Relaxed crystal structures

Li2GeSeS2 (Cmc21), relaxed in r2SCAN+rVV10:
{"group": "Cmc2_1", "cell": {"a": 11.72, "b": 6.842, "c": 6.342}, "sites": [["Li", "8b", 0.1751, 0.1466, 0], ["Ge", "4a", 0, 0.3265, 0.4677], ["Se", "4a", 0, 0.3384, 0.8527], ["S", "8b", 0.1576, 0.1845, 0.3749]]}

LiGe2N3 (Cmc21), relaxed in r2SCAN+rVV10:
{"group": "Cmc2_1", "cell": {"a": 9.519, "b": 5.497, "c": 5.035}, "sites": [["Li", "4a", 0, 0.3416, 0.995], ["Ge", "8b", 0.1633, 0.8329, 0.0008], ["N", "8b", 0.1866, 0.8512, 0.3697], ["N", "4a", 0, 0.2998, 0.3976]]}

Li2BaGeSe4 (I-42m), relaxed in r2SCAN+rVV10:
{"group": "I-42m", "cell": {"a": 6.982, "c": 8.335}, "sites": [["Ba", "2a", 0, 0, 0], ["Ge", "2b", 0, 0, 0.5], ["Li", "4d", 0, 0.5, 0.25], ["Se", "8i", 0.1952, 0.1952, 0.3372]]}

Cs2BeGeSe4 (Fddd), relaxed in r2SCAN+rVV10:
{"group": "Fddd", "origin": 2, "cell": {"a": 5.927, "b": 13.654, "c": 25.252}, "sites": [["Ge", "8a", 0.125, 0.125, 0.125], ["Be", "8b", 0.625, 0.125, 0.125], ["Cs", "16g", 0.125, 0.125, 0.446], ["Se", "32h", 0.3838, 0.0346, 0.1755]]}

NaGeNSe (Pca21), relaxed in r2SCAN+rVV10:
{"group": "Pca2_1", "cell": {"a": 5.834, "b": 9.087, "c": 5.4}, "sites": [["Na", "4a", 1.0132, 0.6614, 0.925], ["Ge", "4a", 0.5964, 0.9205, -0.0103], ["N", "4a", 0.6199, 0.9575, 0.3356], ["Se", "4a", 0.5063, 0.6762, 0.925]]}

NaGeNS (Pmn21), relaxed in r2SCAN+rVV10:
{"group": "Pmn2_1", "cell": {"a": 3.301, "b": 8.777, "c": 4.494}, "sites": [["Na", "2a", 0, 0.6526, 0.04], ["Ge", "2a", 0, 0.0908, -0.0834], ["N", "2a", 0, 0.9404, 0.2056], ["S", "2a", 0, 0.3272, 0.0488]]}

Na2GeS3 (Pnma), relaxed in r2SCAN:
{"group": "Pnma", "cell": {"a": 11.609, "b": 3.681, "c": 13.362}, "sites": [["Na", "4c", 0.1611, 0.25, 0.503], ["Na", "4c", 0.4508, 0.25, 0.7116], ["Ge", "4c", 0.3065, 0.25, 0.2075], ["S", "4c", 0.1739, 0.25, 0.0955], ["S", "4c", 0.4756, 0.25, 0.14], ["S", "4c", 0.2082, 0.25, 0.8162]]}

K2ZnGeS4 (P42/nnm), relaxed in r2SCAN+rVV10:
{"group": "P4_2/nnm", "origin": 1, "cell": {"a": 5.212, "c": 13.25}, "sites": [["Ge", "2a", 0, 0, 0], ["Zn", "2b", 0, 0, 0.5], ["K", "4f", 0.75, 0.75, 0.75], ["S", "8m", 0.239, 0.239, 0.1033]]}

NaGe2N3 (Imm2), relaxed in r2SCAN:
{"group": "Imm2", "cell": {"a": 3.113, "b": 9.785, "c": 4.811}, "sites": [["Na", "2b", 0, 0.5, 0.025], ["Ge", "4d", 0, 0.1667, 0.0207], ["N", "4d", 0, 0.297, 0.3097], ["N", "2a", 0, 0, 0.1702]]}

LiGe2N3 (Cmc21), relaxed in r2SCAN:
{"group": "Cmc2_1", "cell": {"a": 3.098, "b": 16.703, "c": 5.114}, "sites": [["Li", "4a", 0, 0.8938, 0.986], ["Ge", "4a", 0, 0.2169, -0.0213], ["Ge", "4a", 0, 0.5499, 0.0028], ["N", "4a", 0, 0.8889, 0.3951], ["N", "4a", 0, 0.2342, 0.3451], ["N", "4a", 0, 0.5472, 0.3548]]}

LiGe2N3 (Imm2), relaxed in r2SCAN+rVV10:
{"group": "Imm2", "cell": {"a": 3.08, "b": 9.434, "c": 4.494}, "sites": [["Li", "2b", 0, 0.5, 0], ["Ge", "4d", 0, 0.1622, 0.012], ["N", "4d", 0, 0.3176, 0.2744], ["N", "2a", 0, 0, 0.2201]]}

LiGe2N3 (Cmc21), relaxed in r2SCAN:
{"group": "Cmc2_1", "cell": {"a": 3.087, "b": 16.559, "c": 15.458}, "sites": [["Li", "4a", 0, 0.8844, 0.996], ["Li", "4a", 0, 0.1099, 0.1639], ["Li", "4a", 0, 0.3328, 0.3316], ["Ge", "4a", 0, 0.224, -0.0021], ["Ge", "4a", 0, 0.5548, 0.0008], ["Ge", "4a", 0, 0.446, 0.1627], ["Ge", "4a", 0, 0.7766, 0.1698], ["Ge", "4a", 0, 0.6724, 0.3353], ["Ge", "4a", 0, 0.0044, 0.3302], ["N", "4a", 0, 0.8866, 0.1358], ["N", "4a", 0, 0.2309, 0.1196], ["N", "4a", 0, 0.5453, 0.1164], ["N", "4a", 0, 0.112, 0.2995], ["N", "4a", 0, 0.4557, 0.286], ["N", "4a", 0, 0.7709, 0.2852], ["N", "4a", 0, 0.3364, 0.4688], ["N", "4a", 0, 0.6771, 0.4524], ["N", "4a", 0, -0.0089, 0.4499]]}

LiGe2N3 (Cmc21), relaxed in r2SCAN+rVV10:
{"group": "Cmc2_1", "cell": {"a": 3.081, "b": 16.502, "c": 15.414}, "sites": [["Li", "4a", 0, 0.8849, 0.996], ["Li", "4a", 0, 0.11, 0.1638], ["Li", "4a", 0, 0.333, 0.3315], ["Ge", "4a", 0, 0.2243, -0.0026], ["Ge", "4a", 0, 0.5548, 0.0007], ["Ge", "4a", 0, 0.446, 0.1624], ["Ge", "4a", 0, 0.7764, 0.1696], ["Ge", "4a", 0, 0.6722, 0.335], ["Ge", "4a", 0, 0.0041, 0.3299], ["N", "4a", 0, 0.8866, 0.135], ["N", "4a", 0, 0.2304, 0.1194], ["N", "4a", 0, 0.5458, 0.1166], ["N", "4a", 0, 0.1118, 0.2987], ["N", "4a", 0, 0.4549, 0.2859], ["N", "4a", 0, 0.7711, 0.2853], ["N", "4a", 0, 0.3362, 0.4681], ["N", "4a", 0, 0.6763, 0.4524], ["N", "4a", 0, -0.0087, 0.4499]]}

Li2Ge3ON4 (Cm), relaxed in r2SCAN:
{"group": "Cm", "cell": {"a": 10.544, "b": 3.079, "c": 7.682, "beta": 119.41}, "sites": [["Li", "2a", 0, 0, 0], ["Li", "2a", 0.5975, 0, 0.3815], ["Ge", "2a", 0.8169, 0, 0.1973], ["Ge", "2a", 0.3966, 0, 0.598], ["Ge", "2a", 0.2023, 0, 0.7944], ["N", "2a", 0.3805, 0, 0.8188], ["N", "2a", 0.2197, 0, 0.0534], ["N", "2a", 0.8138, 0, 0.4382], ["N", "2a", 0.5943, 0, 0.6664], ["O", "2a", 0.996, 0, 0.2451]]}

Li2Ge3ON4 (Cm), relaxed in r2SCAN+rVV10:
{"group": "Cm", "cell": {"a": 10.508, "b": 3.074, "c": 7.661, "beta": 119.47}, "sites": [["Li", "2a", 0, 0, 0], ["Li", "2a", 0.5968, 0, 0.3809], ["Ge", "2a", 0.8158, 0, 0.1962], ["Ge", "2a", 0.3959, 0, 0.5972], ["Ge", "2a", 0.2018, 0, 0.7932], ["N", "2a", 0.381, 0, 0.8194], ["N", "2a", 0.2181, 0, 0.0519], ["N", "2a", 0.8122, 0, 0.4372], ["N", "2a", 0.5937, 0, 0.664], ["O", "2a", 0.9956, 0, 0.2447]]}

Li2Ge3ON4 (Pca21), relaxed in r2SCAN+rVV10:
{"group": "Pca2_1", "cell": {"a": 5.455, "b": 15.92, "c": 5.016}, "sites": [["Ge", "4a", 0.5814, 0.0523, -0.0014], ["N", "4a", 0.6006, 0.0382, 0.3681], ["Li", "4a", 0.0899, 0.1492, 0.993], ["N", "4a", 0.0522, 0.1499, 0.3948], ["Ge", "4a", 0.5808, 0.2475, -0.0003], ["N", "4a", 0.6004, 0.2599, 0.3698], ["Ge", "4a", 0.0803, 0.3505, 0.001], ["N", "4a", 0.1011, 0.339, 0.3704], ["Li", "4a", 0.6027, 0.4556, 0.0191], ["O", "4a", 0.555, 0.4437, 0.4055]]}

Li2Ge3ON4 (P21), relaxed in r2SCAN+rVV10:
{"group": "P2_1", "cell": {"a": 5.525, "b": 5.014, "c": 8.303, "beta": 109.52}, "sites": [["Li", "2a", 0.9352, 0, 0.7093], ["Ge", "2a", 0.5501, 0.0009, 0.9011], ["Li", "2a", 0.1214, 0.0156, 0.0976], ["Ge", "2a", 0.735, -0.001, 0.2999], ["Ge", "2a", 0.3243, 0.0002, 0.4972], ["N", "2a", 0.9455, 0.3991, 0.6816], ["N", "2a", 0.508, 0.3713, 0.9039], ["O", "2a", 0.1489, 0.4067, 0.0984], ["N", "2a", 0.697, 0.3701, 0.2951], ["N", "2a", 0.3702, 0.3691, 0.5236]]}
